Relaxed structures: Im-3m Li(100) on P42/n Hf3Ge(100)

10 cells of Li(100) on 2 of Hf3Ge(100), with [013] along [001]; the film is strained by −0.9% and −1.8% in the plane and +2.6% along its normal. The learned potential PET-MAD placed the film on the substrate, for up to three pairs of terminations. DFT then relaxed up to 6 Å on each side of the interface, with the rest of the substrate held and the rest of the film rigid, and the same atoms of each slab alone.

The interface (Ge24Hf72Li70), relaxed in r2SCAN+rVV10:
166
Lattice="10.7871 0 0 0 10.8875 0 0 0 40.32" pbc="T T F"
Hf 2.391 10.014 6.61
Hf 7.784 10.014 6.61
Hf 5.332 0.813 6.814
Hf 10.726 0.813 6.814
Hf 1.547 5.609 7.158
Hf 6.94 5.609 7.158
Ge 4.263 5.857 7.516
Ge 9.657 5.857 7.516
Hf 5.363 8.48 7.482
Hf 10.757 8.48 7.482
Hf 2.623 2.03 7.802
Hf 8.017 2.03 7.802
Hf 5.381 3.455 8.515
Hf 10.774 3.455 8.515
Hf 2.681 7.823 8.834
Hf 8.075 7.823 8.834
Ge 3.866 10.462 8.765
Ge 9.26 10.462 8.765
Hf 1.193 10.6 9.388
Hf 6.586 10.6 9.388
Hf 2.794 4.581 9.76
Hf 8.187 4.581 9.76
Hf 0.196 6.586 9.953
Hf 5.59 6.586 9.953
Ge 1.535 2.238 10.484
Ge 6.929 2.238 10.484
Hf 4.197 1.553 10.624
Hf 9.59 1.553 10.624
Hf 4.195 9.337 11.237
Hf 9.589 9.337 11.237
Ge 1.544 8.655 11.366
Ge 6.937 8.655 11.366
Hf 0.141 4.279 11.824
Hf 5.534 4.279 11.824
Hf 2.837 6.34 12.092
Hf 8.231 6.34 12.092
Hf 1.196 0.296 12.457
Hf 6.589 0.296 12.457
Hf 2.725 3.09 12.906
Hf 8.118 3.09 12.906
Ge 3.853 0.446 13.147
Ge 9.246 0.446 13.147
Hf 0.028 7.422 13.281
Hf 5.421 7.422 13.281
Hf 2.669 8.909 14.017
Hf 8.062 8.909 14.017
Ge 4.238 4.998 14.151
Ge 9.631 4.998 14.151
Hf 5.366 2.354 14.392
Hf 10.759 2.354 14.392
Hf 1.501 5.148 14.841
Hf 6.895 5.148 14.841
Hf 5.253 9.991 15.206
Hf 10.646 9.991 15.206
Hf 2.556 1.165 15.474
Hf 7.95 1.165 15.474
Ge 1.156 7.664 15.925
Ge 6.55 7.664 15.925
Hf 3.892 6.974 16.075
Hf 9.286 6.974 16.075
Hf 3.892 3.914 16.667
Hf 9.286 3.914 16.667
Ge 1.157 3.226 16.821
Ge 6.548 3.23 16.821
Hf 2.602 9.72 17.262
Hf 7.988 9.719 17.268
Hf 5.241 0.913 17.532
Hf 10.628 0.914 17.533
Hf 1.506 5.74 17.939
Hf 6.899 5.742 17.937
Hf 5.388 8.552 18.346
Hf 10.783 8.555 18.342
Ge 4.236 5.882 18.573
Ge 9.635 5.886 18.571
Hf 2.673 2.008 18.763
Hf 8.055 2.005 18.759
Hf 0.006 3.43 19.466
Hf 5.404 3.439 19.486
Ge 3.894 10.472 19.604
Ge 9.291 10.471 19.607
Hf 2.77 7.846 19.791
Hf 8.169 7.837 19.802
Hf 1.232 10.593 20.33
Hf 6.633 10.584 20.324
Hf 8.152 4.54 20.546
Hf 2.753 4.556 20.585
Hf 0.249 6.606 20.78
Hf 5.644 6.569 20.771
Hf 4.142 1.508 21.522
Hf 9.518 1.51 21.532
Ge 1.492 2.197 21.476
Ge 6.857 2.2 21.515
Hf 4.263 9.279 22.007
Hf 9.617 9.287 22.025
Ge 1.547 8.678 22.336
Ge 6.956 8.654 22.348
Li 10.771 4.131 22.368
Li 5.367 4.161 22.613
Li 3.029 6.645 22.694
Li 8.466 6.495 22.811
Li 7.036 0.173 23.124
Li 1.104 0.333 23.225
Li 8.122 3.483 23.453
Li 2.416 3.612 23.559
Li 5.751 6.956 23.786
Li 0.682 6.33 23.965
Li 3.402 1.29 24.506
Li 5.993 2.042 24.534
Li 0.242 8.79 24.578
Li 2.767 9.373 24.594
Li 9.358 0.442 24.703
Li 8.165 8.412 24.836
Li 5.502 9.566 24.791
Li 10.481 3.289 25.014
Li 3.933 5.446 25.085
Li 7.064 4.966 25.459
Li 9.575 6.063 26.404
Li 0.998 1.097 26.506
Li 8.187 2.438 26.707
Li 1.724 4.613 26.693
Li 2.788 7.767 26.745
Li 4.862 3.391 26.776
Li 5.954 7.154 26.836
Li 4.047 0.172 26.91
Li 7.246 10.364 26.856
Li 10.338 9.151 27.034
Li 9.324 0.323 28.59
Li 6.088 1.412 28.59
Li 2.852 2.501 28.59
Li 10.403 3.59 28.59
Li 7.167 4.678 28.59
Li 3.931 5.767 28.59
Li 0.695 6.856 28.59
Li 8.245 7.945 28.59
Li 5.009 9.033 28.59
Li 1.773 10.122 28.59
Li 3.929 0.319 30.317
Li 0.693 1.408 30.317
Li 8.244 2.497 30.317
Li 5.008 3.586 30.317
Li 1.772 4.674 30.317
Li 9.322 5.763 30.317
Li 6.086 6.852 30.317
Li 2.85 7.941 30.317
Li 10.401 9.029 30.317
Li 7.165 10.118 30.317
Li 9.322 0.313 32.05
Li 6.086 1.402 32.05
Li 2.85 2.49 32.05
Li 10.401 3.579 32.05
Li 7.165 4.668 32.05
Li 3.929 5.756 32.05
Li 0.693 6.845 32.05
Li 8.243 7.934 32.05
Li 5.007 9.023 32.05
Li 1.771 10.111 32.05
Li 3.926 0.31 33.94
Li 0.69 1.399 33.94
Li 8.241 2.488 33.94
Li 5.005 3.577 33.94
Li 1.768 4.665 33.94
Li 9.319 5.754 33.94
Li 6.083 6.843 33.94
Li 2.847 7.932 33.94
Li 10.398 9.02 33.94
Li 7.162 10.109 33.94

The strained slab of Im-3m Li(100) alone (Li70), relaxed in r2SCAN+rVV10:
70
Lattice="10.7871 0 0 0 10.8875 0 0 0 24" pbc="T T F"
Li 3.957 0.362 6.647
Li 0.721 1.451 6.647
Li 8.271 2.539 6.647
Li 5.035 3.628 6.647
Li 1.799 4.717 6.647
Li 9.35 5.806 6.647
Li 6.114 6.894 6.647
Li 2.878 7.983 6.647
Li 10.429 9.072 6.647
Li 7.193 10.161 6.647
Li 9.35 0.362 8.54
Li 6.114 1.451 8.54
Li 2.878 2.54 8.54
Li 10.429 3.628 8.54
Li 7.193 4.717 8.54
Li 3.957 5.806 8.54
Li 0.721 6.895 8.54
Li 8.272 7.984 8.54
Li 5.035 9.072 8.54
Li 1.799 10.161 8.54
Li 3.956 0.359 10.275
Li 0.72 1.448 10.275
Li 8.271 2.536 10.275
Li 5.035 3.625 10.275
Li 1.799 4.714 10.275
Li 9.35 5.803 10.275
Li 6.113 6.891 10.275
Li 2.877 7.98 10.275
Li 10.428 9.069 10.275
Li 7.192 10.158 10.275
Li 9.35 0.356 12.003
Li 6.113 1.445 12.003
Li 2.877 2.533 12.003
Li 10.428 3.622 12.003
Li 7.192 4.711 12.003
Li 3.956 5.8 12.003
Li 0.72 6.888 12.003
Li 8.271 7.977 12.003
Li 5.035 9.066 12.003
Li 1.798 10.155 12.003
Li 3.954 0.352 13.729
Li 0.718 1.44 13.729
Li 8.269 2.529 13.729
Li 5.033 3.618 13.729
Li 1.797 4.707 13.729
Li 9.348 5.795 13.729
Li 6.112 6.884 13.729
Li 2.876 7.973 13.729
Li 10.427 9.062 13.729
Li 7.19 10.15 13.729
Li 9.348 0.345 15.462
Li 6.111 1.434 15.462
Li 2.875 2.523 15.462
Li 10.426 3.611 15.462
Li 7.19 4.7 15.462
Li 3.954 5.789 15.462
Li 0.718 6.878 15.462
Li 8.269 7.966 15.462
Li 5.033 9.055 15.462
Li 1.797 10.144 15.462
Li 3.951 0.343 17.353
Li 0.715 1.432 17.353
Li 8.266 2.52 17.353
Li 5.03 3.609 17.353
Li 1.794 4.698 17.353
Li 9.345 5.787 17.353
Li 6.109 6.875 17.353
Li 2.873 7.964 17.353
Li 10.424 9.053 17.353
Li 7.187 10.142 17.353

The interface (Ge24Hf72Li70), relaxed in r2SCAN+rVV10:
166
Lattice="10.7871 0 0 0 10.8875 0 0 0 40.32" pbc="T T F"
Ge 1.298 3.268 6.56
Ge 6.691 3.268 6.56
Hf 4.063 3.782 6.605
Hf 9.456 3.782 6.605
Hf 2.415 9.888 7.346
Hf 7.808 9.888 7.346
Hf 5.357 0.936 7.524
Hf 10.751 0.936 7.524
Hf 1.453 5.753 7.791
Hf 6.846 5.753 7.791
Ge 4.181 5.944 8.227
Ge 9.575 5.944 8.227
Hf 5.335 8.517 8.227
Hf 10.729 8.517 8.227
Hf 2.701 1.974 8.568
Hf 8.094 1.974 8.568
Hf 0.02 3.471 9.296
Hf 5.413 3.471 9.296
Ge 3.873 10.473 9.493
Ge 9.267 10.473 9.493
Hf 2.657 7.845 9.612
Hf 8.051 7.845 9.612
Hf 1.197 10.62 10.123
Hf 6.59 10.62 10.123
Hf 2.803 4.592 10.451
Hf 8.196 4.592 10.451
Hf 0.134 6.589 10.678
Hf 5.528 6.589 10.678
Ge 1.564 2.249 11.233
Ge 6.958 2.249 11.233
Hf 4.22 1.553 11.387
Hf 9.614 1.553 11.387
Hf 4.198 9.358 11.96
Hf 9.591 9.358 11.96
Ge 1.541 8.667 12.11
Ge 6.934 8.667 12.11
Hf 0.141 4.279 12.561
Hf 5.534 4.279 12.561
Hf 2.837 6.34 12.829
Hf 8.231 6.34 12.829
Hf 1.196 0.296 13.194
Hf 6.589 0.296 13.194
Hf 2.725 3.09 13.643
Hf 8.118 3.09 13.643
Ge 3.853 0.446 13.884
Ge 9.246 0.446 13.884
Hf 0.028 7.422 14.018
Hf 5.421 7.422 14.018
Hf 2.669 8.909 14.754
Hf 8.062 8.909 14.754
Ge 4.238 4.998 14.888
Ge 9.631 4.998 14.888
Hf 5.366 2.354 15.129
Hf 10.759 2.354 15.129
Hf 1.501 5.148 15.578
Hf 6.895 5.148 15.578
Hf 5.253 9.991 15.943
Hf 10.646 9.991 15.943
Hf 2.556 1.165 16.211
Hf 7.95 1.165 16.211
Ge 1.156 7.664 16.663
Ge 6.55 7.664 16.663
Hf 3.892 6.974 16.812
Hf 9.286 6.974 16.812
Hf 3.878 3.911 17.41
Hf 9.268 3.907 17.409
Ge 1.146 3.228 17.56
Ge 6.543 3.222 17.56
Hf 7.955 9.717 18.042
Hf 2.556 9.72 18.052
Hf 5.261 0.89 18.279
Hf 10.648 0.895 18.26
Hf 6.885 5.749 18.679
Hf 1.493 5.751 18.68
Hf 0.002 8.508 19.14
Hf 5.399 8.526 19.12
Ge 4.211 5.907 19.304
Ge 9.595 5.9 19.31
Hf 2.673 2.006 19.491
Hf 8.059 1.992 19.503
Hf 10.78 3.44 20.21
Hf 5.403 3.452 20.189
Ge 3.894 10.443 20.407
Ge 9.278 10.447 20.36
Hf 8.096 7.849 20.602
Hf 2.726 7.866 20.595
Hf 1.215 10.64 20.968
Hf 6.593 10.601 20.992
Hf 2.763 4.539 21.287
Hf 8.152 4.537 21.312
Hf 0.306 6.38 21.46
Hf 5.641 6.515 21.475
Hf 4.077 1.575 22.218
Ge 1.418 2.231 22.21
Ge 6.861 2.189 22.175
Hf 9.469 1.466 22.276
Li 9.944 9.198 22.406
Li 4.359 9.404 22.776
Li 5.459 4.059 23.187
Li 10.674 4.192 23.26
Li 1.432 8.455 23.44
Li 3.253 6.496 23.46
Li 7.381 8.963 23.5
Li 7.585 6.133 23.746
Li 1.566 0.326 23.864
Li 2.567 3.511 24.127
Li 6.609 0.659 24.254
Li 9.778 7.095 24.413
Li 7.955 3.312 24.45
Li 5.43 7.636 24.892
Li 9.896 10.323 24.892
Li 0.211 2.309 25.153
Li 1.448 5.884 25.238
Li 3.845 1.354 25.369
Li 2.973 9.256 25.423
Li 4.674 4.808 25.461
Li 9.92 4.694 26.523
Li 7.964 8.88 26.568
Li 5.247 10.138 26.636
Li 8.798 1.35 26.677
Li 7.052 5.83 26.654
Li 0.419 8.172 26.711
Li 5.938 2.605 26.776
Li 1.438 0.36 26.932
Li 2.48 3.597 26.965
Li 3.577 6.918 26.976
Li 6.882 0.362 28.568
Li 3.646 1.451 28.568
Li 0.41 2.54 28.568
Li 7.961 3.629 28.568
Li 4.725 4.717 28.568
Li 1.489 5.806 28.568
Li 9.04 6.895 28.568
Li 5.804 7.984 28.568
Li 2.567 9.072 28.568
Li 10.118 10.161 28.568
Li 1.487 0.358 30.294
Li 9.038 1.447 30.294
Li 5.802 2.536 30.294
Li 2.566 3.624 30.294
Li 10.117 4.713 30.294
Li 6.881 5.802 30.294
Li 3.645 6.891 30.294
Li 0.408 7.979 30.294
Li 7.959 9.068 30.294
Li 4.723 10.157 30.294
Li 6.88 0.352 32.027
Li 3.644 1.44 32.027
Li 0.408 2.529 32.027
Li 7.959 3.618 32.027
Li 4.723 4.707 32.027
Li 1.487 5.795 32.027
Li 9.038 6.884 32.027
Li 5.802 7.973 32.027
Li 2.566 9.062 32.027
Li 10.117 10.15 32.027
Li 1.484 0.349 33.918
Li 9.035 1.438 33.918
Li 5.799 2.527 33.918
Li 2.563 3.615 33.918
Li 10.114 4.704 33.918
Li 6.878 5.793 33.918
Li 3.642 6.882 33.918
Li 0.405 7.971 33.918
Li 7.956 9.059 33.918
Li 4.72 10.148 33.918

The interface (Ge24Hf72Li70), relaxed in r2SCAN+rVV10:
166
Lattice="10.7871 0 0 0 10.8875 0 0 0 40.96" pbc="T T F"
Ge 1.305 7.809 6.811
Ge 6.699 7.809 6.811
Hf 3.962 7.1 6.993
Hf 9.356 7.1 6.993
Ge 1.196 3.178 7.545
Ge 6.589 3.178 7.545
Hf 3.957 3.894 7.522
Hf 9.351 3.894 7.522
Hf 2.518 9.811 8.219
Hf 7.912 9.811 8.219
Hf 5.327 0.925 8.493
Hf 10.72 0.925 8.493
Hf 1.434 5.714 8.55
Hf 6.828 5.714 8.55
Hf 5.319 8.53 9.186
Hf 10.712 8.53 9.186
Ge 4.174 5.873 9.372
Ge 9.567 5.873 9.372
Hf 2.68 1.976 9.52
Hf 8.074 1.976 9.52
Hf 0.001 3.451 10.254
Hf 5.394 3.451 10.254
Ge 3.863 10.458 10.452
Ge 9.257 10.458 10.452
Hf 2.679 7.795 10.603
Hf 8.073 7.795 10.603
Hf 1.195 10.599 11.079
Hf 6.589 10.599 11.079
Hf 2.806 4.555 11.446
Hf 8.2 4.555 11.446
Hf 0.105 6.598 11.733
Hf 5.499 6.598 11.733
Ge 1.541 2.22 12.184
Ge 6.934 2.22 12.184
Hf 4.198 1.53 12.334
Hf 9.591 1.53 12.334
Hf 4.198 9.358 12.925
Hf 9.591 9.358 12.925
Ge 1.541 8.667 13.075
Ge 6.934 8.667 13.075
Hf 0.141 4.279 13.526
Hf 5.534 4.279 13.526
Hf 2.837 6.34 13.794
Hf 8.231 6.34 13.794
Hf 1.196 0.296 14.159
Hf 6.589 0.296 14.159
Hf 2.725 3.09 14.608
Hf 8.118 3.09 14.608
Ge 3.853 0.446 14.85
Ge 9.246 0.446 14.85
Hf 0.028 7.422 14.983
Hf 5.421 7.422 14.983
Hf 2.669 8.909 15.72
Hf 8.062 8.909 15.72
Ge 4.238 4.998 15.853
Ge 9.631 4.998 15.853
Hf 5.366 2.354 16.095
Hf 10.759 2.354 16.095
Hf 1.501 5.148 16.544
Hf 6.895 5.148 16.544
Hf 5.253 9.991 16.909
Hf 10.646 9.991 16.909
Hf 2.541 1.149 17.163
Hf 7.941 1.149 17.171
Ge 1.148 7.663 17.634
Ge 6.549 7.667 17.64
Hf 3.895 6.981 17.772
Hf 9.283 6.982 17.769
Hf 3.895 3.89 18.376
Hf 9.293 3.905 18.381
Ge 1.164 3.219 18.523
Ge 6.566 3.226 18.533
Hf 2.5 9.722 18.997
Hf 7.909 9.737 19.039
Hf 5.302 0.886 19.227
Hf 10.677 0.883 19.246
Hf 1.487 5.749 19.623
Hf 6.886 5.747 19.642
Hf 5.392 8.515 20.119
Hf 10.762 8.525 20.127
Ge 4.211 5.876 20.255
Ge 9.598 5.907 20.258
Hf 2.682 1.988 20.476
Hf 8.087 2 20.497
Hf 0.054 3.425 21.183
Hf 5.436 3.391 21.203
Ge 3.869 10.459 21.287
Ge 9.263 10.48 21.405
Hf 2.694 7.865 21.491
Hf 8.053 7.873 21.557
Hf 1.222 10.633 21.907
Hf 6.597 10.69 21.912
Hf 2.729 4.597 22.195
Hf 8.182 4.634 22.232
Hf 0.299 6.334 22.439
Hf 5.683 6.327 22.442
Li 3.948 1.223 23.134
Li 9.619 1.469 23.188
Li 4.413 9.266 23.454
Li 9.743 9.16 23.583
Li 6.999 2.422 23.655
Li 1.667 2.231 23.812
Li 4.571 3.623 24.226
Li 10.635 4.049 24.201
Li 1.565 8.458 24.222
Li 8.348 6.631 24.352
Li 3.534 6.77 24.508
Li 6.654 8.612 24.671
Li 8.14 0.232 25.156
Li 6.193 5.174 25.242
Li 2.151 4.872 25.291
Li 5.366 1.058 25.4
Li 0.653 10.707 25.385
Li 8.595 3.789 25.544
Li 10.588 6.726 25.6
Li 3.498 9.854 26.001
Li 2.66 1.744 26.446
Li 10.181 1.757 26.931
Li 4.97 7.157 26.921
Li 9.28 9.045 26.905
Li 4.099 4.035 27.099
Li 6.922 2.569 27.223
Li 1.735 7.894 27.183
Li 0.457 4.641 27.334
Li 8.134 6.001 27.256
Li 6.172 10.108 27.275
Li 8.157 0.467 28.926
Li 4.921 1.555 28.926
Li 1.685 2.644 28.926
Li 9.235 3.733 28.926
Li 5.999 4.822 28.926
Li 2.763 5.91 28.926
Li 10.314 6.999 28.926
Li 7.078 8.088 28.926
Li 3.842 9.177 28.926
Li 0.606 10.265 28.926
Li 2.761 0.462 30.652
Li 10.312 1.551 30.652
Li 7.076 2.64 30.652
Li 3.84 3.729 30.652
Li 0.604 4.817 30.652
Li 8.155 5.906 30.652
Li 4.919 6.995 30.652
Li 1.683 8.084 30.652
Li 9.234 9.172 30.652
Li 5.998 10.261 30.652
Li 8.155 0.456 32.385
Li 4.919 1.545 32.385
Li 1.682 2.633 32.385
Li 9.233 3.722 32.385
Li 5.997 4.811 32.385
Li 2.761 5.9 32.385
Li 10.312 6.989 32.385
Li 7.076 8.077 32.385
Li 3.84 9.166 32.385
Li 0.604 10.255 32.385
Li 2.758 0.454 34.276
Li 10.309 1.542 34.276
Li 7.073 2.631 34.276
Li 3.837 3.72 34.276
Li 0.601 4.809 34.276
Li 8.152 5.897 34.276
Li 4.916 6.986 34.276
Li 1.68 8.075 34.276
Li 9.231 9.164 34.276
Li 5.995 10.252 34.276
